Relaxed point defects in Be2GeSiN4 (I-4)

Each is one defect in a periodic cell, named by the atoms that it adds and removes. Nearby atoms may have rearranged, and its site needn't be the most stable one. Unless it was free, the lattice is the bulk crystal's, which may come from another functional.

Rh in place of one Ge atom (Be24Ge11N48RhSi12, charge +1), loosely relaxed in r2SCAN:
96
Lattice="-6.1724 -6.1724 -4.1331 6.1724 -6.1724 -4.1331 4.115 -4.115 8.2662" pbc="T T T"
Be -0.023 -10.255 -6.216
N 1.131 -11.24 -5.237
N -1.085 -9.283 -5.207
N 3.034 -9.284 -5.205
Be -2.074 -10.264 -4.154
Rh 0.006 -12.34 -4.133
Be 2.083 -10.258 -4.103
Ge -4.11 -8.228 -4.137
Ge 0.001 -8.222 -4.129
Ge 4.124 -8.225 -4.132
Be 2.049 -6.171 -4.127
N 3.062 -11.25 -3.05
N 1.066 -9.309 -3.054
N 5.18 -9.309 -3.052
N -5.169 -7.143 -3.051
N -1.056 -7.14 -3.053
N 3.055 -7.146 -3.056
N -3.044 -5.189 -3.059
N 1.063 -5.198 -3.053
N 5.178 -5.192 -3.052
N -1.093 -11.219 -3.022
Si 4.125 -10.281 -2.058
Be -2.047 -8.224 -2.065
Be 2.061 -8.22 -2.057
Be 6.204 -8.248 -2.084
Si -4.079 -6.188 -2.091
Si 0.003 -6.169 -2.061
Si 4.09 -6.146 -2.088
Be -2.049 -4.108 -2.061
Be 2.052 -4.107 -2.066
Be 2.087 -12.31 -2.04
Si 0.026 -10.255 -2.037
N 3.146 -13.336 -1.074
N 0.981 -11.34 -1.071
N 5.094 -11.339 -1.07
N -0.973 -9.219 -1.067
N 3.146 -9.222 -1.072
N 5.053 -7.266 -1.103
N -3.135 -7.228 -1.069
N 0.977 -7.228 -1.07
N -0.968 -5.107 -1.072
N 3.144 -5.106 -1.07
N 0.974 -3.113 -1.073
Ge 2.059 -14.39 0.003
Be 0.003 -12.34 0.008
Be 4.12 -12.332 0.004
Ge -2.052 -10.287 0.009
Ge 2.064 -10.279 0.016
Ge 6.182 -10.288 0.006
Be -4.086 -8.247 -0.02
Be 0.007 -8.218 0.012
Be 4.098 -8.247 0.033
Ge -2.047 -6.164 0.007
Ge 2.057 -6.169 0.007
Be 0.008 -4.113 0
N 0.999 -13.311 1.079
N 5.117 -13.312 1.08
N 3.123 -11.368 1.081
N 7.239 -11.369 1.083
N -3.112 -9.198 1.082
N 0.999 -9.195 1.083
N 5.117 -9.198 1.08
N -0.994 -7.252 1.082
N 3.12 -7.256 1.083
N 7.275 -7.291 1.112
N 1.002 -5.082 1.081
N 3.121 -3.136 1.081
Si 2.058 -12.336 2.066
Si 6.176 -12.338 2.071
Be 0.003 -10.282 2.071
Be 4.116 -10.288 2.075
Be 8.238 -10.288 2.072
Si 6.156 -8.252 2.1
Si -2.05 -8.225 2.07
Si 2.057 -8.227 2.077
Be 0.005 -6.167 2.073
Be 4.096 -6.195 2.092
Si 2.064 -4.115 2.067
N 1.09 -11.28 3.06
N 5.203 -11.282 3.062
N -1.083 -9.284 3.063
N 3.035 -9.285 3.062
N 7.154 -9.292 3.068
N 1.09 -7.163 3.062
N 5.201 -7.168 3.063
N 3.036 -5.169 3.062
N 1.094 -3.052 3.061
Be -2.052 -10.281 4.133
Be 2.067 -10.286 4.13
Ge 0.004 -8.222 4.133
Ge 4.111 -8.227 4.146
Be 2.059 -6.173 4.142
N 3.057 -7.137 5.216
N 5.181 -5.196 5.214
Si 4.119 -6.167 6.203
N 3.15 -5.107 7.196

Rh in place of one Ge atom (Be24Ge11N48RhSi12, charge +3), loosely relaxed in r2SCAN:
96
Lattice="-6.1724 -6.1724 -4.1331 6.1724 -6.1724 -4.1331 4.115 -4.115 8.2662" pbc="T T T"
Be -0.053 -10.225 -6.244
N 1.08 -11.299 -5.255
N -1.086 -9.283 -5.205
N 3.025 -9.297 -5.2
Ge -4.101 -8.24 -4.155
Rh 0.009 -12.34 -4.132
Ge -0.002 -8.208 -4.13
Ge 4.126 -8.223 -4.134
Be 2.043 -6.171 -4.13
Be 2.116 -10.216 -4.048
N 1.067 -9.302 -3.057
N -5.164 -7.155 -3.059
N -1.06 -7.14 -3.05
N 3.057 -7.145 -3.056
N -3.048 -5.189 -3.058
N 1.066 -5.198 -3.054
N 5.178 -5.183 -3.061
N -1.027 -11.284 -2.996
N 3.068 -11.237 -3.047
N 5.186 -9.3 -3.05
Si 4.142 -10.275 -2.051
Be 6.24 -8.285 -2.112
Be -2.033 -8.231 -2.072
Be 2.068 -8.201 -2.051
Si -4.053 -6.216 -2.115
Si 0.002 -6.167 -2.059
Si 4.07 -6.117 -2.114
Be -2.052 -4.114 -2.056
Be 2.041 -4.099 -2.077
Be 2.121 -12.275 -2.016
Si 0.056 -10.226 -2.009
N 3.144 -13.329 -1.08
N 0.993 -11.334 -1.064
N 5.096 -11.343 -1.068
N -0.976 -9.22 -1.068
N 3.161 -9.203 -1.069
N -3.131 -7.229 -1.063
N 0.976 -7.229 -1.072
N 5.113 -7.207 -1.125
N -0.971 -5.106 -1.072
N 3.144 -5.11 -1.064
N 0.971 -3.117 -1.075
Be -4.045 -8.279 -0.076
Be 4.053 -4.055 -0.081
Ge 2.053 -14.375 -0.008
Be -0.002 -12.334 0.019
Be 4.121 -12.33 0.003
Ge 2.077 -10.267 0.032
Ge 6.188 -10.299 0.003
Be 0.007 -8.212 0.019
Ge -2.036 -6.162 0.013
Ge 2.047 -6.175 0.009
Be 0.011 -4.117 -0.004
Be 4.07 -8.285 0.083
N 0.995 -13.31 1.08
N 5.112 -13.318 1.085
N 3.128 -11.369 1.083
N 7.236 -11.375 1.085
N -3.128 -9.19 1.081
N 0.997 -9.194 1.082
N 5.119 -9.201 1.07
N -0.993 -7.253 1.082
N 3.119 -7.263 1.083
N 7.219 -7.229 1.136
N 1.001 -5.086 1.079
N 3.14 -3.155 1.075
Si 2.053 -12.331 2.063
Si 6.172 -12.342 2.073
Be -0.009 -10.278 2.072
Be 4.11 -10.297 2.085
Be 8.231 -10.288 2.07
Si 6.126 -8.276 2.12
Si -2.051 -8.22 2.068
Si 2.049 -8.231 2.085
Be 0.007 -6.17 2.075
Be 4.061 -6.229 2.12
Si 2.07 -4.133 2.06
N 1.089 -11.276 3.059
N 5.203 -11.28 3.061
N -1.09 -9.285 3.059
N 3.033 -9.289 3.061
N 7.153 -9.287 3.063
N 1.085 -7.165 3.066
N 5.196 -7.166 3.069
N 3.043 -5.178 3.06
N 1.107 -3.059 3.057
Be -2.058 -10.281 4.12
Be 2.069 -10.287 4.131
Ge -0.003 -8.225 4.131
Be 2.053 -6.178 4.149
Ge 4.117 -4.116 4.143
Ge 4.095 -8.237 4.159
N 3.051 -7.139 5.218
N 5.176 -5.193 5.218
Si 4.112 -6.166 6.203
N 3.143 -5.104 7.192

Rh in place of one Ge atom (Be24Ge11N48RhSi12, charge -3, atomic moments summing to 1.7 μB), loosely relaxed in r2SCAN:
96
Lattice="-6.1724 -6.1724 -4.1331 6.1724 -6.1724 -4.1331 4.115 -4.115 8.2662" pbc="T T T"
Be 0.005 -12.332 -8.259
Be -0.002 -10.343 -6.154
N 1.214 -11.119 -5.335
N -1.095 -9.277 -5.214
N 3.069 -9.249 -5.214
Be 2.052 -10.29 -4.161
Be 2.04 -14.367 -4.098
Ge 0.002 -8.254 -4.136
Ge -4.127 -8.216 -4.124
Ge 4.116 -8.192 -4.099
Be 2.066 -6.178 -4.12
N 3.054 -11.262 -3.06
N 5.173 -9.363 -3.104
N 1.059 -9.318 -3.052
N -1.054 -7.151 -3.065
N -5.178 -7.13 -3.06
N 3.042 -7.11 -3.053
N -3.015 -5.21 -3.088
N 1.046 -5.2 -3.057
N 5.19 -5.198 -3.087
N 1.21 -13.532 -2.935
Be 2.03 -12.377 -2.092
Si -0.035 -10.306 -2.086
Si 4.11 -10.29 -2.082
Be -2.065 -8.225 -2.06
Be 2.065 -8.221 -2.078
Be 6.157 -8.248 -2.063
Si 0 -6.182 -2.072
Be -2.055 -4.112 -2.068
Be 2.062 -4.129 -2.066
Si 4.226 -6.163 -1.967
Si -4.134 -6.136 -2.044
N 4.951 -7.493 -1.223
N 0.948 -11.36 -1.075
N 5.094 -11.33 -1.08
N 3.103 -9.273 -1.087
N -3.138 -7.228 -1.082
N 0.969 -7.23 -1.072
N -0.97 -5.125 -1.084
N 3.113 -5.099 -1.081
N 0.972 -3.115 -1.082
N 3.184 -13.341 -1.044
N -0.96 -9.195 -1.045
Rh 6.055 -6.171 -0.129
Be 4.13 -12.339 -0.002
Ge -2.045 -10.284 -0.006
Ge 2.032 -10.31 -0.013
Ge 6.178 -10.266 0.003
Be 4.118 -8.265 -0.025
Be -0.001 -8.222 0.006
Ge -2.074 -6.172 -0.001
Ge 2.073 -6.169 -0.008
Be 4.148 -4.16 0.002
Be -0.002 -4.126 -0.014
N 5.134 -13.268 1.047
N 1 -13.324 1.069
N 3.11 -11.371 1.074
N 7.24 -11.359 1.079
N -3.079 -9.221 1.095
N 0.996 -9.204 1.08
N 5.111 -9.213 1.09
N 3.112 -7.269 1.069
N -0.995 -7.245 1.084
N 1.006 -5.088 1.077
N 3.091 -3.112 1.083
N 4.96 -4.97 1.198
Si 6.214 -8.2 2.038
Si 2.059 -12.355 2.061
Si 6.183 -12.338 2.068
Be 0.003 -10.287 2.07
Be 4.128 -10.289 2.06
Be 8.233 -10.277 2.078
Si -2.048 -8.226 2.079
Si 2.06 -8.228 2.06
Be 0.004 -6.16 2.071
Be 4.136 -6.148 2.051
Si 2.062 -4.106 2.072
N 1.084 -11.289 3.047
N 3.034 -9.29 3.047
N 5.193 -11.293 3.057
N -1.062 -9.288 3.059
N 7.127 -9.319 3.085
N 1.091 -7.17 3.055
N 5.201 -7.171 3.056
N 3.004 -5.169 3.086
N 1.094 -3.056 3.06
Be 2.065 -10.29 4.122
Ge 4.124 -8.227 4.119
Ge 8.236 -8.25 4.12
Be 2.054 -6.161 4.139
Be 6.17 -6.186 4.119
Ge 0.009 -8.226 4.153
N 3.062 -7.141 5.204
N 5.182 -5.21 5.208
Si 4.115 -6.17 6.201
N 3.16 -5.108 7.194

Rh in place of one Ge atom (Be24Ge11N48RhSi12, charge -2, atomic moments summing to 2.4 μB), loosely relaxed in r2SCAN:
96
Lattice="-6.1724 -6.1724 -4.1331 6.1724 -6.1724 -4.1331 4.115 -4.115 8.2662" pbc="T T T"
Be 0.005 -12.339 -8.254
Be 0.023 -10.299 -6.194
N 1.199 -11.138 -5.329
N -1.093 -9.291 -5.214
N 3.06 -9.261 -5.224
Be 2.049 -10.291 -4.16
Be 2.057 -14.39 -4.108
Ge 0 -8.252 -4.137
Ge -4.128 -8.213 -4.125
Ge 4.119 -8.219 -4.124
Be 2.05 -6.185 -4.136
N 3.052 -11.263 -3.06
N 1.054 -9.322 -3.056
N 5.173 -9.346 -3.088
N -1.054 -7.15 -3.065
N -5.178 -7.129 -3.057
N 3.021 -7.146 -3.081
N -3.016 -5.209 -3.091
N 1.051 -5.202 -3.058
N 5.176 -5.209 -3.056
N 1.203 -13.543 -2.941
Be 2.045 -12.373 -2.075
Si -0.034 -10.301 -2.08
Si 4.109 -10.29 -2.079
Be -2.061 -8.221 -2.059
Be 2.049 -8.24 -2.076
Be 6.15 -8.216 -2.056
Si 0 -6.18 -2.07
Si 4.124 -6.205 -2.059
Si -4.122 -6.14 -2.057
Be -2.053 -4.115 -2.074
Be 2.065 -4.124 -2.067
N 4.973 -7.378 -1.192
N 0.953 -11.357 -1.077
N 5.093 -11.333 -1.081
N 3.114 -9.258 -1.086
N -3.14 -7.227 -1.08
N 0.974 -7.229 -1.074
N -0.969 -5.121 -1.083
N 3.14 -5.113 -1.086
N 0.976 -3.117 -1.08
N 3.176 -13.351 -1.044
N -0.962 -9.195 -1.046
Be 4.127 -12.338 -0.003
Ge -2.043 -10.286 -0.005
Ge 2.039 -10.303 -0.012
Ge 6.176 -10.269 0.001
Be 0.001 -8.222 0.008
Be 4.123 -8.233 -0.027
Ge -2.069 -6.171 0
Ge 2.072 -6.172 -0.003
Rh 6.172 -6.172 -0.002
Be -0.001 -4.123 -0.009
Be 4.113 -4.123 0.021
N 5.128 -13.282 1.048
N 0.999 -13.323 1.072
N 3.111 -11.373 1.073
N 7.237 -11.361 1.076
N -3.083 -9.222 1.091
N 0.999 -9.204 1.08
N 5.112 -9.205 1.082
N 3.115 -7.264 1.072
N -0.997 -7.248 1.084
N 1.005 -5.087 1.073
N 3.09 -3.115 1.082
N 4.961 -4.976 1.19
Si 2.059 -12.354 2.062
Si 6.181 -12.339 2.062
Be 0.004 -10.288 2.067
Be 4.122 -10.288 2.056
Be 8.237 -10.283 2.074
Si -2.048 -8.231 2.077
Si 2.062 -8.228 2.06
Si 6.204 -8.223 2.056
Be 0.003 -6.164 2.068
Be 4.124 -6.149 2.056
Si 2.054 -4.105 2.073
N 1.087 -11.291 3.049
N 5.189 -11.295 3.05
N 3.036 -9.29 3.047
N -1.069 -9.291 3.062
N 7.137 -9.322 3.086
N 1.092 -7.169 3.053
N 5.204 -7.174 3.055
N 3.002 -5.164 3.084
N 1.087 -3.049 3.059
Be 2.068 -10.291 4.122
Ge 0.013 -8.229 4.143
Ge 4.123 -8.228 4.122
Ge 8.234 -8.247 4.132
Be 2.055 -6.162 4.137
Be 6.173 -6.183 4.122
N 3.063 -7.141 5.203
N 5.185 -5.209 5.207
Si 4.12 -6.171 6.198
N 3.16 -5.112 7.194

Rh in place of one Ge atom (Be24Ge11N48RhSi12, atomic moments summing to 0.8 μB), loosely relaxed in r2SCAN:
96
Lattice="-6.1724 -6.1724 -4.1331 6.1724 -6.1724 -4.1331 4.115 -4.115 8.2662" pbc="T T T"
Be -0.008 -10.282 -6.233
N 1.122 -11.236 -5.315
N -1.084 -9.3 -5.211
N 3.028 -9.291 -5.219
Be 2.056 -14.395 -4.13
Be 2.053 -10.29 -4.141
Ge -0.001 -8.24 -4.133
Ge 4.113 -8.233 -4.141
Be 2.046 -6.182 -4.136
N 3.048 -11.258 -3.061
N 1.055 -9.327 -3.056
N 5.173 -9.331 -3.079
N -5.167 -7.154 -3.081
N -1.057 -7.15 -3.058
N 3.037 -7.154 -3.075
N -3.035 -5.203 -3.08
N 1.059 -5.209 -3.054
N 5.173 -5.198 -3.079
N -1.115 -11.224 -2.946
Si 4.116 -10.289 -2.075
Be -2.055 -8.227 -2.062
Be 2.056 -8.233 -2.07
Be 6.185 -8.24 -2.102
Si -4.101 -6.183 -2.105
Si 0.002 -6.18 -2.064
Si 4.106 -6.17 -2.105
Be -2.056 -4.119 -2.072
Be 2.061 -4.12 -2.071
Be 2.065 -12.329 -2.042
Si 0.007 -10.275 -2.029
N 5.057 -7.291 -1.185
N 3.155 -13.339 -1.069
N 0.98 -11.34 -1.055
N 5.09 -11.339 -1.079
N -0.972 -9.207 -1.053
N 3.143 -9.231 -1.083
N -3.15 -7.228 -1.078
N 0.977 -7.234 -1.072
N -0.973 -5.119 -1.08
N 3.155 -5.12 -1.081
N 0.976 -3.124 -1.085
Be 0.001 -12.344 0.009
Be 4.122 -12.337 -0.004
Ge -2.059 -10.282 0.008
Ge 2.067 -10.283 0.012
Ge 6.175 -10.279 -0.002
Be 0.004 -8.219 0.012
Be 4.122 -8.229 -0.008
Ge -2.062 -6.171 -0.001
Ge 2.067 -6.173 -0.001
Rh 6.164 -6.165 -0.004
Be 0.004 -4.124 -0.011
Be 4.117 -4.121 0.004
Ge 2.066 -2.067 -0.014
N 1 -13.32 1.075
N 5.118 -13.306 1.06
N 3.126 -11.374 1.079
N 7.23 -11.368 1.077
N -3.117 -9.198 1.085
N 1.004 -9.196 1.082
N 5.114 -9.193 1.074
N -0.998 -7.25 1.079
N 3.126 -7.259 1.075
N 1.004 -5.086 1.073
N 3.118 -3.143 1.08
N 7.281 -7.284 1.173
Si 2.064 -12.351 2.062
Si 6.171 -12.343 2.061
Be 0.005 -10.286 2.066
Be 4.118 -10.288 2.067
Be 8.228 -10.289 2.07
Si -2.053 -8.225 2.069
Si 2.064 -8.226 2.069
Si 6.161 -8.237 2.095
Be 0.004 -6.167 2.066
Be 4.106 -6.181 2.101
Si 2.057 -4.114 2.069
N 1.095 -11.29 3.049
N 5.195 -11.292 3.055
N -1.08 -9.288 3.053
N 3.036 -9.289 3.054
N 7.141 -9.304 3.068
N 1.091 -7.165 3.055
N 5.194 -7.174 3.077
N 3.017 -5.168 3.074
N 1.086 -3.047 3.055
Be -2.054 -10.289 4.121
Be 2.069 -10.293 4.122
Ge 0.007 -8.229 4.128
Ge 4.111 -8.235 4.146
Ge 8.227 -8.226 4.122
Be 2.053 -6.17 4.14
N 3.052 -7.144 5.212
N 5.175 -5.199 5.212
Si 4.116 -6.174 6.198
N 3.144 -5.116 7.187

Rh in place of one Ge atom (Be24Ge11N48RhSi12, charge +2, atomic moments summing to 0.9 μB), loosely relaxed in r2SCAN:
96
Lattice="-6.1724 -6.1724 -4.1331 6.1724 -6.1724 -4.1331 4.115 -4.115 8.2662" pbc="T T T"
Be -0.042 -10.238 -6.233
N 1.102 -11.273 -5.245
N -1.086 -9.284 -5.206
N 3.028 -9.292 -5.201
Be -2.097 -10.247 -4.184
Rh 0.005 -12.338 -4.132
Be 2.099 -10.238 -4.076
Ge -4.105 -8.235 -4.147
Ge 0 -8.215 -4.129
Ge 4.126 -8.224 -4.134
Be 2.046 -6.171 -4.128
N 1.068 -9.305 -3.056
N -5.165 -7.15 -3.056
N -1.058 -7.14 -3.051
N 3.058 -7.145 -3.056
N -3.048 -5.19 -3.056
N 1.065 -5.2 -3.053
N 5.177 -5.185 -3.059
N -1.056 -11.25 -3.011
N 3.065 -11.243 -3.049
N 5.184 -9.303 -3.05
Si 4.134 -10.277 -2.055
Be 6.228 -8.268 -2.1
Be -2.039 -8.229 -2.069
Be 2.066 -8.21 -2.054
Si -4.065 -6.207 -2.104
Si 0.003 -6.168 -2.059
Si 4.079 -6.126 -2.104
Be -2.05 -4.111 -2.059
Be 2.045 -4.103 -2.071
Be 2.107 -12.287 -2.026
Si 0.047 -10.239 -2.02
N 3.144 -13.332 -1.079
N 0.99 -11.335 -1.066
N 5.094 -11.341 -1.069
N -0.974 -9.221 -1.068
N 3.155 -9.212 -1.069
N -3.133 -7.23 -1.065
N 0.977 -7.23 -1.071
N 5.085 -7.232 -1.114
N -0.969 -5.107 -1.071
N 3.144 -5.107 -1.067
N 0.973 -3.115 -1.075
Ge 2.055 -14.381 -0.005
Be 0 -12.337 0.015
Be 4.119 -12.331 0.004
Ge -2.053 -10.289 0.011
Ge 2.071 -10.272 0.025
Ge 6.185 -10.295 0.004
Be -4.065 -8.262 -0.048
Be 0.008 -8.216 0.016
Ge -2.041 -6.163 0.009
Ge 2.051 -6.172 0.009
Be 0.011 -4.115 -0.003
Be 4.085 -8.266 0.058
N 0.997 -13.31 1.079
N 5.114 -13.316 1.084
N 3.126 -11.37 1.082
N 7.237 -11.372 1.084
N -3.122 -9.193 1.079
N 0.998 -9.194 1.083
N 5.116 -9.2 1.074
N -0.993 -7.253 1.082
N 3.12 -7.26 1.083
N 7.241 -7.256 1.122
N 1.001 -5.083 1.08
N 3.131 -3.146 1.077
Si 2.054 -12.332 2.065
Si 6.175 -12.341 2.072
Be -0.002 -10.281 2.072
Be 4.112 -10.293 2.08
Be 8.234 -10.289 2.07
Si 6.135 -8.265 2.111
Si -2.051 -8.223 2.068
Si 2.052 -8.229 2.082
Be 0.006 -6.169 2.074
Be 4.076 -6.219 2.111
Si 2.068 -4.124 2.063
N 1.09 -11.277 3.061
N 5.204 -11.281 3.062
N -1.087 -9.284 3.062
N 3.034 -9.287 3.062
N 7.152 -9.288 3.062
N 1.087 -7.164 3.065
N 5.195 -7.168 3.067
N 3.04 -5.174 3.059
N 1.1 -3.055 3.059
Be -2.054 -10.281 4.125
Be 2.068 -10.287 4.13
Ge 0 -8.224 4.132
Be 2.057 -6.177 4.146
Ge 4.103 -8.232 4.156
N 3.052 -7.138 5.219
N 5.179 -5.194 5.216
Si 4.116 -6.167 6.203
N 3.146 -5.106 7.193

In in place of one Ge atom (Be24Ge11InN48Si12, charge -1), relaxed in r2SCAN:
96
Lattice="-6.1724 -6.1724 -4.1331 6.1724 -6.1724 -4.1331 4.115 -4.115 8.2662" pbc="T T T"
Be 0.035 -10.282 -6.22
N 1.19 -11.169 -5.328
N -1.086 -9.297 -5.213
N 3.053 -9.268 -5.227
Be 2.068 -10.278 -4.173
Be 2.069 -14.409 -4.095
In 0.001 -12.344 -4.136
Ge -4.124 -8.217 -4.133
Ge -0.001 -8.242 -4.138
Ge 4.118 -8.224 -4.136
Be -6.166 -6.17 -4.126
Be 2.049 -6.189 -4.135
N 3.047 -11.266 -3.062
N 1.049 -9.326 -3.059
N 5.168 -9.344 -3.086
N 3.016 -7.155 -3.086
N -5.172 -7.129 -3.06
N -1.056 -7.149 -3.063
N -3.011 -5.203 -3.098
N 1.055 -5.204 -3.058
N 5.173 -5.215 -3.055
N -1.179 -11.157 -2.945
Be 2.062 -12.381 -2.05
Si 4.105 -10.294 -2.077
Be -2.064 -8.218 -2.058
Be 2.047 -8.243 -2.076
Be 6.138 -8.237 -2.082
Si 0 -6.179 -2.07
Si 4.095 -6.206 -2.085
Si -4.094 -6.141 -2.088
Be -2.046 -4.112 -2.079
Be 2.063 -4.121 -2.068
Si -0.032 -10.272 -2.05
N 4.983 -7.351 -1.19
N 0.954 -11.351 -1.075
N 5.089 -11.338 -1.081
N 3.117 -9.255 -1.086
N -3.147 -7.222 -1.078
N 0.973 -7.231 -1.073
N -0.97 -5.119 -1.082
N 3.145 -5.118 -1.083
N 0.975 -3.119 -1.08
N 3.17 -13.35 -1.046
N -0.968 -9.189 -1.039
Be 4.127 -12.341 -0.002
Ge -2.047 -10.285 0.005
Ge 2.042 -10.301 -0.004
Ge 6.172 -10.275 -0.001
Be -0.001 -8.218 0.014
Be 4.102 -8.244 -0.037
Ge -2.062 -6.172 0
Ge 2.065 -6.171 -0.002
Be -0.002 -4.122 -0.009
Be 4.101 -4.105 0.033
N 5.129 -13.289 1.048
N 1 -13.322 1.073
N 3.114 -11.376 1.074
N 7.236 -11.362 1.076
N -3.091 -9.217 1.094
N 1.001 -9.2 1.08
N 5.115 -9.2 1.079
N 3.122 -7.258 1.071
N -0.996 -7.248 1.087
N 1.003 -5.082 1.075
N 3.095 -3.119 1.083
N 7.345 -7.362 1.191
Si 2.06 -12.355 2.064
Si 6.179 -12.336 2.06
Be 0.008 -10.287 2.068
Be 4.117 -10.287 2.058
Be 8.238 -10.29 2.076
Si 6.2 -8.251 2.084
Si -2.046 -8.23 2.078
Si 2.067 -8.227 2.06
Be 0.004 -6.163 2.066
Be 4.109 -6.14 2.082
Si 2.052 -4.102 2.074
N 1.09 -11.29 3.05
N 5.19 -11.291 3.048
N 3.038 -9.29 3.046
N 1.096 -7.164 3.049
N -1.07 -9.29 3.061
N 7.141 -9.327 3.092
N 5.206 -7.177 3.057
N 3.006 -5.161 3.083
N 1.081 -3.044 3.059
Be 2.072 -10.288 4.115
Ge 0.018 -8.225 4.129
Ge 4.121 -8.231 4.127
Ge 8.235 -8.245 4.139
Be 2.058 -6.16 4.136
Be 6.173 -6.18 4.127
N 3.063 -7.14 5.204
N 5.184 -5.207 5.208
Si 4.122 -6.173 6.198
N 3.158 -5.113 7.192

In in place of one Ge atom (Be24Ge11InN48Si12, charge +1, atomic moments summing to 1.6 μB), relaxed in r2SCAN:
96
Lattice="-6.1724 -6.1724 -4.1331 6.1724 -6.1724 -4.1331 4.115 -4.115 8.2662" pbc="T T T"
Be -0.003 -10.274 -6.235
N 1.194 -11.167 -5.347
N -1.082 -9.301 -5.214
N 3.039 -9.29 -5.234
In -0.011 -12.33 -4.134
Be 2.066 -10.278 -4.123
Ge -0.004 -8.237 -4.135
Ge 4.117 -8.235 -4.141
Be 2.037 -6.188 -4.133
N 3.047 -11.263 -3.059
N 1.05 -9.327 -3.057
N 5.171 -9.347 -3.092
N -1.058 -7.15 -3.06
N 3.024 -7.164 -3.086
N -5.172 -7.139 -3.07
N -3.017 -5.198 -3.1
N 1.06 -5.208 -3.057
N 5.175 -5.211 -3.061
N -1.163 -11.167 -2.924
Si 4.117 -10.292 -2.075
Be 6.164 -8.25 -2.111
Be -2.059 -8.223 -2.064
Be 2.045 -8.233 -2.069
Si -4.076 -6.168 -2.12
Si 0.002 -6.181 -2.068
Si 4.084 -6.187 -2.105
Be -2.044 -4.121 -2.082
Be 2.059 -4.12 -2.07
Be 2.071 -12.337 -2.031
Si -0.016 -10.253 -2.022
N 5.006 -7.356 -1.212
N 3.158 -13.346 -1.053
N 0.969 -11.341 -1.067
N 5.09 -11.34 -1.078
N 3.13 -9.237 -1.09
N -3.153 -7.222 -1.079
N 0.976 -7.233 -1.072
N -0.973 -5.12 -1.085
N 3.155 -5.124 -1.08
N 0.976 -3.124 -1.085
N -0.976 -9.187 -1.036
Be 4.115 -12.329 -0.002
Ge -2.055 -10.285 0.006
Ge 2.054 -10.285 0.014
Ge 6.175 -10.282 -0.003
Be 0.003 -8.211 0.019
Be 4.109 -8.237 0.009
Ge -2.056 -6.171 -0.003
Ge 2.064 -6.174 -0.001
Be 0.005 -4.128 -0.017
Be 4.102 -4.105 0.008
Ge 2.057 -2.058 -0.014
N 5.124 -13.3 1.048
N 1 -13.32 1.075
N 3.121 -11.374 1.076
N 7.231 -11.368 1.077
N -3.114 -9.21 1.098
N 1.002 -9.193 1.083
N 5.12 -9.194 1.076
N 3.131 -7.255 1.075
N -1 -7.247 1.084
N 1.003 -5.086 1.071
N 3.106 -3.128 1.083
N 7.36 -7.361 1.206
Si 2.06 -12.35 2.064
Si 6.169 -12.338 2.06
Be 0.005 -10.286 2.065
Be 4.112 -10.288 2.067
Be 8.231 -10.296 2.078
Si 6.172 -8.264 2.112
Si -2.049 -8.224 2.072
Si 2.068 -8.225 2.066
Be 0.008 -6.163 2.065
Be 4.097 -6.158 2.107
Si 2.054 -4.112 2.066
N 1.092 -11.288 3.049
N 3.041 -9.289 3.048
N 1.094 -7.16 3.049
N 5.192 -11.292 3.052
N -1.081 -9.29 3.056
N 7.149 -9.323 3.086
N 5.205 -7.174 3.066
N 3.008 -5.164 3.082
N 1.082 -3.048 3.053
Be -2.053 -10.287 4.129
Be 2.074 -10.293 4.109
Ge 0.015 -8.226 4.116
Ge 4.114 -8.235 4.14
Ge 8.229 -8.235 4.141
Be 2.053 -6.17 4.143
Be 6.174 -6.174 4.142
Be 2.065 -2.065 4.118
N 3.057 -7.141 5.206
N 5.178 -5.199 5.211
Si 4.12 -6.176 6.196
N 3.147 -5.117 7.188
